Relaxed surfaces of ScGaS3 (Pnma)

Miller indices refer to the conventional cell with roughly a = 10.0 Å, b = 3.7 Å, c = 12.3 Å. A slab's termination, or an adsorbate's site, needn't be the most stable one. Unless it was free, the lattice is the bulk crystal's, which may come from another functional.

A (001) slab (4 Ga, 12 S and 4 Sc atoms), relaxed in r2SCAN+rVV10:
20
Lattice="3.6917 0 0 0 9.9674 0 0 0 24.7583" pbc="T T F"
S 0.923 5.907 7.322
S 0.923 2.538 7.79
Sc 2.769 4.283 8.001
S 2.769 9.11 8.319
Ga 0.923 7.747 8.594
Ga 0.923 2.78 10.051
S 2.769 4.112 10.512
S 0.923 7.292 10.851
Sc 2.769 8.983 10.903
S 0.923 0.861 11.21
S 2.769 9.106 13.548
Sc 0.923 0.985 13.855
S 2.769 2.675 13.907
S 0.923 5.856 14.246
Ga 2.769 7.187 14.707
Ga 2.769 2.22 16.164
S 0.923 0.858 16.439
Sc 0.923 5.684 16.757
S 2.769 7.429 16.968
S 2.769 4.06 17.436
